Relaxed structures: amorphous SiO2/HfO2 with an oxide layer of 50% Ba and 50% Mo

Each slab has the added oxide between SiO2 below and HfO2 above. Learned potentials melted, quenched and relaxed it. DFT then relaxed only its middle, for up to 12 steps.

A slab (Ba4Hf24Mo4O112Si24), relaxed in r2SCAN:
168
Lattice="10.5 0 0 0 10.5 0 0 0 30" pbc="T T F"
O 6.755 5.609 5.19
O 3.919 6.022 5.18
O 9.316 6.219 5.197
O 10.026 8.776 5.197
O 8.464 3.611 5.364
O 1.366 6.71 5.363
O 8.96 0.891 5.579
Si 8.218 5.173 5.763
Si 10.4 7.28 5.764
O 2.693 2.35 5.877
O 5.055 3.831 5.931
Si 5.292 5.45 5.864
O 0.951 0.298 6.044
Si 9.948 10.167 6.047
Si 2.692 6.386 6.215
Si 8.991 2.382 6.284
Si 4.161 2.634 6.549
O 4.995 1.237 6.571
Si 1.38 1.749 6.643
O 0.071 2.704 6.556
O 3.12 7.67 7.108
O 5.401 6.365 7.23
O 5.299 9.043 7.183
O 2.547 5.173 7.308
O 8.339 5.241 7.383
O 10.437 7.407 7.395
O 9.418 9.768 7.545
O 8.08 2.36 7.637
Si 5.199 0.071 7.698
Si 4.609 7.704 7.766
O 3.86 3.095 8.071
O 1.715 1.569 8.206
O 6.625 0.3 8.405
Si 9.597 8.398 8.395
Si 3.162 4.442 8.635
O 3.906 0.121 8.676
O 8.208 7.57 8.664
Si 8.342 5.941 8.823
Si 7.513 1.545 8.881
Si 2.564 0.766 9.335
O 4.932 7.571 9.382
O 4.404 5.077 9.483
O 6.932 5.554 9.503
O 9.573 5.303 9.649
O 8.758 0.96 9.698
O 2.011 4.37 9.75
O 6.682 2.512 9.905
O 10.123 8.733 9.864
Si 5.498 6.13 9.988
O 1.785 10.031 10.014
O 2.869 1.76 10.545
Si 0.525 9.555 10.96
O 9.54 3.012 11.13
Si 9.707 4.614 11.112
Si 9.139 1.44 11.186
Si 2.213 4.932 11.309
Si 6.477 2.402 11.517
O 2.827 6.353 11.509
O 10.261 0.387 11.598
O 5.872 6.276 11.596
O 0.618 4.933 11.814
O 5.038 1.808 11.87
Si 3.452 2.231 11.973
O 8.546 5.403 11.981
O 7.722 1.446 12.067
O 3.09 3.79 12.097
O 0.97 8.629 12.138
O 6.549 3.811 12.286
Si 6.962 5.357 12.435
Ba 3.501 8.538 12.401
O 2.874 1.42 13.22
Ba 10.36 6.865 13.696
O 7.005 5.853 13.97
Si 3.415 0.744 14.626
O 4.78 7.533 14.596
O 2.857 9.764 14.666
O 5.011 0.89 14.791
O 7.301 8.661 14.797
O 10.117 0.848 14.901
Ba 7.503 1.115 15.068
O 1.568 5.476 15.153
Mo 6.399 7.234 15.163
O 10.354 8.586 15.427
O 9.486 5.452 15.89
O 3.063 1.699 15.996
Mo 10.243 10.162 16.18
O 5.82 2.951 16.357
Mo 0.576 5.286 16.596
Ba 3.177 8.336 16.784
Mo 4.672 1.8 16.919
O 6.239 6.953 16.879
O 8.675 10.365 16.943
O 0.845 3.643 17.247
O 5.47 0.246 17.305
O 1.148 10.373 17.308
O 1.083 6.865 17.383
O 4.525 2.355 18.646
O 7.463 5.172 19.006
O 10.202 5.249 19.043
O 4.935 8.594 19.007
O 7.466 8.615 19.012
O 2.141 1.682 19.125
O 7.129 1.707 19.083
O 10.125 1.686 19.147
O 2.193 5.18 19.145
O 4.97 5.229 19.114
O 2.24 8.705 19.119
O 10.252 8.686 19.182
Hf 6.353 10.26 19.283
Hf 0.993 3.42 19.377
Hf 6.292 6.896 19.368
Hf 0.994 10.459 19.447
Hf 6.294 3.568 19.453
Hf 1.023 6.953 19.475
Hf 3.518 1.733 20.625
Hf 8.785 1.684 20.596
Hf 3.59 5.203 20.601
Hf 8.888 5.197 20.572
Hf 3.635 8.697 20.605
Hf 8.871 8.66 20.599
O 5.026 0.06 20.809
O 7.725 6.913 20.825
O 7.738 10.4 20.774
O 2.468 3.44 20.899
O 7.727 3.469 20.864
O 2.517 6.966 20.899
O 2.49 10.453 20.909
O 5.023 3.382 21.029
O 10.246 3.484 21.033
O 5.053 6.98 21.041
O 10.241 6.912 21.082
O 10.23 10.46 21.084
O 3.87 1.702 22.723
O 9.12 1.707 22.72
O 3.874 5.202 22.723
O 9.123 5.208 22.722
O 3.876 8.708 22.726
O 9.127 8.7 22.723
O 1.145 1.701 22.916
O 6.394 1.703 22.919
O 1.149 5.202 22.918
O 6.398 5.204 22.917
O 1.153 8.701 22.917
O 6.401 8.701 22.919
Hf 0.031 3.453 23.204
Hf 5.28 3.453 23.206
Hf 0.033 6.953 23.207
Hf 5.284 6.952 23.207
Hf 0.033 10.45 23.203
Hf 5.282 10.451 23.208
Hf 2.616 1.701 24.305
Hf 7.865 1.703 24.305
Hf 2.616 5.2 24.307
Hf 7.868 5.203 24.306
Hf 2.619 8.701 24.308
Hf 7.87 8.701 24.307
O 1.467 3.45 24.733
O 3.907 3.452 24.675
O 6.717 3.454 24.734
O 9.158 3.455 24.673
O 3.911 6.95 24.676
O 1.47 6.952 24.736
O 6.721 6.952 24.736
O 9.162 6.952 24.678
O 1.469 10.45 24.732
O 3.911 10.453 24.68
O 6.72 10.451 24.733
O 9.16 10.454 24.671

A slab (Ba4Hf24Mo4O112Si24), relaxed in r2SCAN:
168
Lattice="10.5 0 0 0 10.5 0 0 0 30" pbc="T T F"
O 10.09 9.16 5.194
O 9.346 1.275 5.278
O 10.116 6.56 5.263
O 9.196 4.045 5.41
O 2.081 8.043 5.503
Si 0.441 7.893 5.775
O 7.469 5.895 5.944
Si 9.2 10.285 5.97
Si 9.087 5.543 6.055
O 4.703 9.292 6.094
O 7.614 9.796 6.066
Si 9.341 2.633 6.199
O 5.853 1.203 6.26
O 4.55 5.86 6.25
Si 3.198 8.731 6.575
Si 6.062 10.117 6.605
O 5.995 3.833 6.721
Si 6.083 5.442 6.717
O 0.166 2.857 7.101
Si 6.465 2.39 7.203
O 8.076 2.392 7.178
O 2.293 9.936 7.17
O 0.282 7.858 7.417
O 10.027 10.475 7.375
O 1.754 5.787 7.518
Si 3.392 6.002 7.452
O 9.614 5.577 7.631
O 3.493 7.612 7.728
Si 1.002 10.329 8.069
O 6.267 6.156 8.16
Si 0.398 6.431 8.227
O 6.15 9.936 8.222
O 3.85 4.76 8.421
Si 0.568 2.601 8.643
O 1.461 1.271 8.651
O 6.029 2.026 8.721
O 1.441 3.803 9.203
Si 6.207 0.567 9.382
O 0.873 9.51 9.445
O 9.686 2.381 9.469
Si 3.006 3.977 9.642
Si 6.519 5.953 9.782
O 0.571 6.747 9.79
O 3.605 2.518 9.943
O 7.704 0.506 10.066
O 7.173 4.545 10.312
O 5.001 0.392 10.449
O 5.053 6.117 10.441
O 7.411 7.129 10.486
Si 8.949 1.458 10.558
O 2.969 7.689 10.711
Si 0.961 10.187 10.925
O 2.852 4.741 11.038
Si 1.402 7.405 11.031
Si 3.744 1.341 11.068
O 2.346 0.465 11.164
O 10.138 0.584 11.262
Si 4.312 7.132 11.462
O 8.223 2.425 11.639
Si 7.917 4.077 11.724
O 0.81 8.772 11.744
O 5.432 8.268 11.788
Si 6.998 7.744 11.959
O 9.216 4.828 12.182
O 1.271 6.364 12.268
O 4.229 1.81 12.49
Si 2.518 5.309 12.53
O 7.96 8.881 12.467
O 3.829 6.286 12.775
Ba 6.399 0.423 12.866
O 6.827 4.041 13.001
O 6.874 6.615 13.14
O 2.146 4.28 13.649
O 3.69 9.116 13.726
Ba 9.848 7.605 13.819
Si 6.892 5.285 14.076
Ba 10.186 3.36 14.217
O 1.563 1.533 14.88
Ba 3.936 2.899 14.868
O 8.293 5.341 14.899
O 8.026 1.108 14.997
O 5.741 5.102 15.198
O 1.98 7.338 15.214
O 5.399 0.523 15.291
Mo 3.302 8.584 15.3
O 4.663 7.699 16.11
Mo 6.885 0.59 16.227
O 0.14 5.063 16.172
O 2.82 9.995 16.208
O 0.173 10.14 16.202
O 9.692 7.646 16.365
Mo 1.332 1.077 16.561
O 7.321 9.457 16.735
Hf 8.852 5.884 16.792
O 3.447 5.046 16.91
Hf 1.681 6.008 16.955
Hf 5.236 5.975 17.026
O 0.096 2.295 17.056
O 2.776 2.113 17.23
O 7.113 6.781 17.297
O 6.71 1.942 17.408
Hf 0.012 8.866 17.772
O 8.56 4.213 18.045
O 1.542 7.644 17.989
O 1.276 10.476 18.391
O 5.463 4.317 18.505
O 1.505 4.644 18.493
O 5.477 9.809 18.535
O 9.662 6.489 18.664
Hf 6.832 8.416 18.674
Hf 10.383 3.47 18.825
O 8.771 9.318 18.848
Hf 3.128 3.425 18.897
O 5.13 6.995 18.889
Hf 7.161 3.098 19.073
O 9.044 2.041 19.422
O 3.795 1.694 19.744
O 1.409 2.468 19.745
Hf 5.127 0.27 20.216
Hf 1.838 0.528 20.234
O 6.75 1.532 20.21
O 7.443 6.893 20.181
Hf 8.596 0.285 20.293
Hf 5.386 5.578 20.273
Mo 9.206 6.293 20.407
O 3.699 4.522 20.541
O 10.019 4.587 20.582
O 6.921 4.337 20.697
O 6.914 9.541 20.699
O 10.494 10.218 20.739
O 3.388 9.799 20.752
O 10.281 7.44 20.985
O 1.681 0.464 22.387
O 5.193 0.459 22.392
O 8.693 0.463 22.389
O 1.676 5.712 22.384
O 5.192 5.709 22.386
O 8.681 5.714 22.387
O 1.682 3.188 22.578
O 5.185 3.183 22.576
O 8.682 3.187 22.58
O 1.687 8.438 22.574
O 5.19 8.435 22.579
O 8.688 8.437 22.584
Hf 3.433 4.302 22.865
Hf 6.934 4.306 22.87
Hf 10.431 4.306 22.868
Hf 3.438 9.554 22.871
Hf 6.941 9.554 22.873
Hf 10.438 9.558 22.871
Hf 1.682 1.721 23.969
Hf 5.186 1.721 23.971
Hf 8.685 1.721 23.971
Hf 1.684 6.972 23.964
Hf 5.187 6.968 23.968
Hf 8.687 6.969 23.972
O 3.435 0.429 24.338
O 6.941 0.43 24.342
O 10.438 0.43 24.345
O 3.434 5.679 24.33
O 6.936 5.679 24.344
O 10.431 5.68 24.34
O 3.434 2.87 24.396
O 6.931 2.872 24.399
O 10.433 2.873 24.398
O 3.435 8.119 24.396
O 6.935 8.12 24.401
O 10.441 8.121 24.398

A slab (Ba4Hf24Mo4O112Si24), relaxed in r2SCAN:
168
Lattice="10.5 0 0 0 10.5 0 0 0 30" pbc="T T F"
O 8.869 8.301 5.115
O 10.175 5.834 5.236
O 0.759 0.532 5.372
O 0.396 3.266 5.418
O 6.502 7.397 5.362
O 6.655 10.052 5.365
O 6.299 2.237 5.501
O 8.28 4 5.516
O 0.887 8.255 5.677
Si 10.03 7.358 5.803
Si 7.415 8.677 5.759
Si 9.808 4.388 5.911
O 5.803 4.938 5.914
Si 6.811 3.659 6.108
Si 0.844 1.93 6.223
Si 6.358 0.833 6.346
Si 0.954 9.727 6.358
Si 6.037 6.415 6.557
O 2.39 1.992 6.786
O 2.43 9.941 7.026
O 4.859 0.7 7.062
O 7.738 0.859 7.245
O 4.779 7.23 7.199
O 10.222 1.77 7.423
O 9.678 7.114 7.366
O 7.6 8.695 7.402
O 10.159 9.803 7.38
Si 3.263 0.778 7.496
O 9.866 4.404 7.525
O 6.827 3.411 7.704
O 7.197 6.24 7.716
Si 9.21 0.554 7.892
Si 8.287 7.394 8.134
O 2.878 5.903 8.267
O 4.265 3.652 8.523
Si 3.914 7.117 8.542
O 1.615 3.663 8.555
Si 0.086 4.065 8.95
Si 5.84 3.384 8.966
Si 2.923 4.469 8.996
O 3.121 0.875 9.09
O 3.285 8.471 9.13
O 8.861 0.35 9.444
O 5.809 1.881 9.574
O 4.945 6.601 9.696
O 8.447 7.491 9.707
O 10.072 2.862 9.931
O 0.149 5.337 9.977
O 6.449 4.332 10.123
O 2.648 4.88 10.59
O 1.463 7.403 10.649
Si 2.85 0.723 10.652
Si 2.739 8.359 10.657
Si 8.546 0.293 11.022
Si 5.685 1.532 11.146
O 1.796 1.835 11.127
Si 1.287 5.811 11.053
O 2.179 9.805 11.101
Si 5.175 6.903 11.273
Si 8.165 7.738 11.295
O 4.293 0.726 11.405
Si 0.199 2.325 11.357
O 7.078 0.805 11.502
O 6.549 7.697 11.506
O 8.656 9.285 11.552
O 3.889 7.835 11.68
O 9.789 1.024 11.756
Si 6.302 4.287 11.765
O 5.422 2.891 12.005
O 5.21 5.5 12.092
O 9.045 6.941 12.322
O 0.337 3.321 12.548
O 7.584 4.278 12.622
O 1.231 5.853 12.635
Ba 2.922 3.673 13.104
Ba 0.308 8.646 13.191
Ba 9.501 4.979 13.924
O 4.231 9.366 14.663
O 3.598 1.657 14.876
O 3.667 5.619 14.919
O 8.794 10.049 14.894
O 1.532 10.209 14.944
O 1.465 4.16 15.257
Mo 3.184 0.054 15.407
O 7.382 7.74 15.465
O 9.998 7.711 15.789
Mo 2.411 5.347 16.096
Mo 8.522 8.891 16.108
O 2.19 7.213 16.407
Ba 5.053 7.684 16.491
O 3.451 10.218 17.212
O 0.457 5.42 17.305
O 3.439 4.763 17.44
O 7.284 9.602 17.373
Hf 0.529 7.471 17.518
O 9.825 9.229 17.748
O 7.077 5.367 17.792
O 9.47 6.771 18.903
O 1.651 8.869 18.957
O 5.118 8.936 19.031
O 1.663 0.952 19.121
O 5.189 0.969 19.083
O 5.304 3.736 19.098
O 8.692 0.833 19.205
O 1.718 3.752 19.193
O 5.13 6.204 19.242
O 1.788 6.312 19.22
Hf 6.815 10.236 19.213
O 8.573 4.008 19.256
Hf 0.029 4.92 19.275
Hf 3.423 10.178 19.252
Hf 0.03 10.266 19.34
Mo 6.785 4.807 19.363
Hf 3.415 4.893 19.486
O 7.18 8.613 20.435
Hf 1.691 2.308 20.646
Hf 5.188 7.621 20.602
Hf 5.198 2.225 20.669
Hf 8.694 2.299 20.66
Hf 8.843 7.439 20.657
Hf 1.731 7.614 20.702
O 10.354 8.755 20.742
O 10.411 3.373 20.787
O 3.435 8.716 20.816
O 3.51 3.409 20.891
O 6.922 3.363 20.883
O 7.103 6.049 20.87
O 3.459 0.875 21.047
O 6.895 0.834 21.093
O 10.477 0.901 21.119
O 10.476 6.093 21.129
O 3.444 6.197 21.148
O 1.711 2.009 22.755
O 5.215 2.004 22.754
O 8.719 2.008 22.758
O 1.715 7.259 22.767
O 5.217 7.255 22.763
O 8.722 7.257 22.762
O 5.22 9.977 22.949
O 1.718 4.732 22.962
O 5.214 4.728 22.952
O 8.72 4.731 22.957
O 1.719 9.979 22.954
O 8.723 9.98 22.952
Hf 3.469 0.594 23.234
Hf 6.971 0.595 23.238
Hf 10.47 0.599 23.241
Hf 3.467 5.846 23.25
Hf 6.967 5.845 23.244
Hf 10.469 5.848 23.251
Hf 1.716 3.257 24.345
Hf 5.215 3.257 24.34
Hf 8.717 3.259 24.344
Hf 1.719 8.513 24.349
Hf 5.22 8.511 24.344
Hf 8.721 8.511 24.345
O 3.465 1.963 24.705
O 6.966 1.964 24.71
O 10.467 1.966 24.715
O 3.469 7.218 24.721
O 6.972 7.215 24.715
O 10.468 7.218 24.725
O 3.469 4.405 24.777
O 6.963 4.405 24.767
O 10.466 4.408 24.777
O 3.472 9.66 24.768
O 6.97 9.657 24.766
O 10.47 9.662 24.772

A slab (Ba4Hf24Mo4O112Si24), relaxed in r2SCAN:
168
Lattice="10.5 0 0 0 10.5 0 0 0 30" pbc="T T F"
O 4.819 0.511 5.146
O 2.461 5.691 5.31
O 5.513 8.206 5.298
O 1.726 8.403 5.413
O 7.354 10.024 5.414
O 10.147 10.12 5.386
O 2.208 0.648 5.474
O 3.628 3.132 5.5
O 5.112 5.533 5.487
O 7.657 6.452 5.451
O 10.402 6.494 5.68
Si 5.764 9.775 5.741
Si 3.611 1.467 5.823
Si 3.704 4.766 5.913
Si 6.106 6.777 5.89
Si 1.471 6.856 5.947
Si 1.202 9.896 5.893
Si 8.765 9.824 6.231
Si 8.962 6.721 6.422
O 8.879 8.307 6.827
O 5.441 9.821 7.348
O 8.666 0.412 7.42
O 3.866 1.414 7.423
O 3.632 4.993 7.533
O 6.324 6.992 7.495
O 1.096 9.805 7.497
O 8.414 3.063 7.568
O 1.766 6.825 7.557
O 8.94 5.704 7.701
Si 5.03 0.634 8.24
Si 7.987 1.631 8.217
O 6.371 1.542 8.29
Si 3.048 6.274 8.378
Si 8.961 4.293 8.498
O 4.09 7.516 8.576
O 0.04 3.918 8.859
Si 5.675 7.394 8.902
Si 0.934 10.164 9.034
O 0.966 1.291 9.125
O 4.499 0.32 9.725
O 8.558 1.628 9.738
O 7.823 4.405 9.732
O 6.369 8.587 9.749
O 10.04 9.675 9.689
Si 0.828 2.777 9.752
O 2.81 5.577 9.784
O 2.048 9.282 9.834
O 5.888 6.152 9.88
O 2.376 3.099 10.122
O 5.011 3.834 10.149
Si 6.374 4.741 10.437
Si 3.454 4.254 10.467
O 10.486 2.754 11.143
Si 9.018 1.955 11.283
Si 6.811 8.793 11.317
Si 9.786 9.611 11.293
Si 4.532 0.264 11.368
Si 2.153 8.793 11.393
O 8.414 8.8 11.464
O 2.541 7.273 11.765
O 6.014 10.134 11.78
O 9.553 0.559 11.945
O 3.376 9.719 11.937
O 3.276 4.642 12.034
O 0.632 8.99 11.98
O 4.311 1.636 12.122
O 6.372 4.967 12.072
O 7.966 2.681 12.165
O 6.421 7.6 12.309
Si 2.951 6.075 12.81
Si 6.034 6.242 13.063
Ba 1.992 2.477 13.262
O 4.443 6.481 13.354
Ba 6.054 2.589 13.685
O 1.898 5.798 13.941
O 1.366 0.156 14.284
O 6.741 5.982 14.474
O 3.788 3.03 14.933
O 0.003 3.156 15.02
O 6.991 9.344 15.189
O 9.781 8.932 15.347
Ba 4.493 8.297 15.589
O 8.176 1.534 15.71
Mo 0.785 9.748 15.66
Ba 0.416 6.222 15.873
O 8.402 4.553 16.044
O 4.499 5.752 16.033
O 1.941 8.43 15.978
Mo 9.245 3.002 16.169
Mo 7.255 0.002 16.434
Hf 3.797 4.006 16.54
Hf 6.505 5.608 16.494
O 5.64 0.529 16.82
O 0.653 0.415 17.032
O 5.799 3.787 17.08
O 1.906 4.224 17.154
O 6.325 7.412 17.211
O 9.986 2.984 17.728
O 7.75 9.914 17.992
O 10.433 8.581 18.526
O 7.368 5.42 18.655
O 10.18 5.851 18.714
O 4.704 2.154 18.878
O 7.335 2.189 18.854
O 4.825 5.581 18.901
O 1.858 2.088 18.989
Hf 0.969 4.044 18.991
O 2.044 5.945 19.043
O 2.24 8.995 19.035
Hf 0.99 0.213 19.09
O 5.234 9.145 19.076
Hf 6 3.803 19.224
Hf 6.026 7.246 19.249
Hf 6 0.539 19.289
Mo 0.717 7.355 19.525
O 9.859 0.747 19.905
O 9.808 3.786 20.242
Hf 8.647 5.566 20.331
Hf 3.338 2.142 20.452
Hf 8.583 2.09 20.475
Hf 3.481 5.628 20.499
Hf 3.587 9.141 20.519
O 4.531 0.458 20.694
O 4.556 3.855 20.711
O 7.314 7.102 20.735
O 4.569 7.343 20.72
O 2.04 3.962 20.782
O 10.03 7.168 20.81
O 2.05 0.338 20.88
O 7.175 0.601 20.884
O 7.307 3.946 20.873
O 2.055 7.449 20.957
O 3.209 2.131 22.561
O 8.461 2.132 22.579
O 3.204 5.63 22.561
O 8.456 5.635 22.579
O 3.21 9.144 22.562
O 8.465 9.141 22.58
O 0.679 2.131 22.766
O 5.935 2.134 22.772
O 0.676 5.63 22.762
O 5.931 5.635 22.765
O 0.682 9.133 22.767
O 5.936 9.136 22.771
Hf 1.796 0.383 23.048
Hf 1.792 3.881 23.045
Hf 1.791 7.382 23.044
Hf 7.051 0.385 23.065
Hf 7.047 3.884 23.061
Hf 7.046 7.385 23.062
Hf 4.455 5.633 24.15
Hf 4.456 2.133 24.152
Hf 9.713 2.129 24.162
Hf 9.71 5.63 24.161
Hf 4.459 9.136 24.15
Hf 9.715 9.132 24.162
O 3.165 0.388 24.523
O 8.419 0.384 24.541
O 3.162 3.885 24.518
O 8.415 3.883 24.535
O 3.162 7.385 24.513
O 8.416 7.384 24.536
O 0.362 0.381 24.582
O 5.605 0.383 24.584
O 0.358 3.88 24.58
O 5.601 3.886 24.579
O 0.358 7.378 24.578
O 5.601 7.384 24.581

A slab (Ba4Hf24Mo4O112Si24), relaxed in r2SCAN:
168
Lattice="10.5 0 0 0 10.5 0 0 0 30" pbc="T T F"
O 3.032 5.545 5.107
O 1.016 7.548 5.141
O 3.666 2.724 5.183
O 10.329 9.98 5.332
O 8.821 7.913 5.408
O 6.169 8.656 5.532
O 4.324 0.111 5.568
O 1.853 0.997 5.715
O 9.912 2.078 5.828
O 6.963 6.157 5.772
Si 2.386 6.914 5.789
O 3.54 8.05 5.769
Si 10.304 8.427 5.81
Si 3.625 4.202 5.873
Si 3.38 1.358 6.035
Si 7.364 7.682 6.075
Si 4.714 9.126 6.113
Si 0.332 0.782 6.15
O 5.187 4.408 6.24
O 7.902 3.769 6.26
O 10.488 4.592 6.552
Si 6.7 4.818 6.617
Si 9.413 3.357 6.695
O 2.556 3.998 7.096
O 1.871 6.428 7.272
O 10.494 8.426 7.44
Si 1.29 4.928 7.508
O 3.558 1.579 7.642
O 7.48 7.823 7.675
O 4.841 9.188 7.714
O 0.295 0.471 7.754
O 6.757 5.049 8.229
O 9.469 2.91 8.256
Si 10.331 9.633 8.529
O 4.723 3.605 8.856
O 8.753 9.735 8.913
Si 4.13 2.094 9.042
O 0.929 4.549 9.031
Si 7.714 8.506 9.107
Si 4.985 9.727 9.261
O 5.126 0.854 9.424
Si 10.23 3.542 9.481
Si 5.933 4.551 9.543
O 6.37 9.076 9.774
O 0.585 9.466 9.94
O 8.348 7.424 10.134
O 3.002 2.254 10.204
O 5.056 5.769 10.219
O 3.781 9.225 10.234
O 0.175 2.209 10.257
O 9.196 4.375 10.301
O 6.878 4.043 10.779
Si 0.384 9.533 11.546
Si 4.219 5.77 11.597
Si 2.929 2.855 11.701
Si 8.369 4.316 11.719
O 3.218 7.051 11.652
Si 8.674 7.264 11.708
Si 3.401 8.721 11.749
Si 0.028 2.078 11.845
O 3.259 4.454 11.759
O 10.421 0.478 12.15
O 9.318 5.827 12.078
O 9.81 8.405 12.079
O 1.819 9.084 12.132
O 1.446 2.709 12.345
O 9.241 2.95 12.402
O 3.995 1.998 12.568
O 7.301 7.284 12.568
O 5.126 5.842 12.933
O 4.333 9.164 12.929
O 7.484 4.627 13.142
Si 6.674 6.028 13.439
Ba 1.063 6.496 13.438
O 6.553 0.756 13.88
Mo 5.007 1.52 14.079
O 5.465 3.061 14.767
O 1.272 2.751 14.894
O 9.284 7.131 14.86
O 6.592 6.406 14.993
O 4.154 0.633 15.291
Ba 8.241 2.426 15.27
Ba 4.623 8.536 15.346
O 2.088 7.7 15.421
O 1.442 0.356 16.225
O 1.329 5.101 16.209
O 8.321 4.861 16.334
Mo 8.534 6.588 16.324
Mo 1.408 3.302 16.484
Ba 5.389 4.717 16.77
Hf 1.706 6.883 17.094
O 3.053 2.92 17.19
O 7.202 7.502 17.225
O 6.733 2.487 17.331
O 10.43 2.711 17.258
O 9.973 6.824 17.481
O 3.567 6.493 17.639
Mo 1.623 10.286 17.808
O 2.931 9.068 17.896
O 0.281 9.229 18.137
O 1.568 1.255 18.935
O 8.725 1.248 18.985
O 5.206 9.022 19.043
O 8.526 9.11 19.148
Hf 7.097 2.466 19.185
O 5.044 3.627 19.189
O 1.496 3.903 19.209
Hf 6.907 7.964 19.246
Hf 3.246 2.656 19.302
O 8.687 3.766 19.252
O 1.562 7.089 19.264
Hf 10.309 2.413 19.548
Hf 3.664 7.609 19.486
Hf 10.069 7.75 19.628
O 5.509 6.467 19.681
O 4.073 1.017 19.806
O 8.283 6.577 19.762
O 6.761 0.966 20.597
Hf 8.664 10.44 20.725
Hf 4.997 4.875 20.79
Hf 8.72 4.972 20.834
Hf 1.554 5.189 20.784
Hf 5.122 10.171 20.767
O 3.338 6.113 20.868
O 10.177 1.161 21.017
O 10.378 6.224 20.983
O 6.854 3.984 21.144
O 3.573 8.836 21.117
O 3.291 3.607 21.155
O 10.375 3.747 21.214
O 6.825 8.876 21.177
O 10.096 8.912 21.184
O 1.568 4.866 22.876
O 5.078 4.866 22.872
O 8.574 4.865 22.876
O 1.572 10.119 22.876
O 5.079 10.121 22.871
O 8.582 10.115 22.88
O 1.572 2.341 23.065
O 5.075 2.344 23.065
O 8.573 2.337 23.065
O 1.577 7.594 23.068
O 5.08 7.596 23.056
O 8.582 7.591 23.067
Hf 3.323 3.462 23.358
Hf 6.827 3.462 23.359
Hf 10.322 3.461 23.358
Hf 3.329 8.713 23.354
Hf 6.833 8.713 23.354
Hf 10.329 8.714 23.365
Hf 5.076 6.131 24.449
Hf 1.575 0.877 24.457
Hf 5.077 0.878 24.454
Hf 8.575 0.877 24.461
Hf 1.573 6.128 24.457
Hf 8.575 6.126 24.458
O 3.324 4.841 24.822
O 6.827 4.84 24.828
O 10.324 4.837 24.828
O 3.331 10.089 24.822
O 6.827 10.09 24.824
O 10.33 10.088 24.837
O 3.324 2.03 24.885
O 6.824 2.031 24.889
O 10.323 2.029 24.886
O 3.33 7.28 24.879
O 6.824 7.281 24.88
O 10.326 7.278 24.893
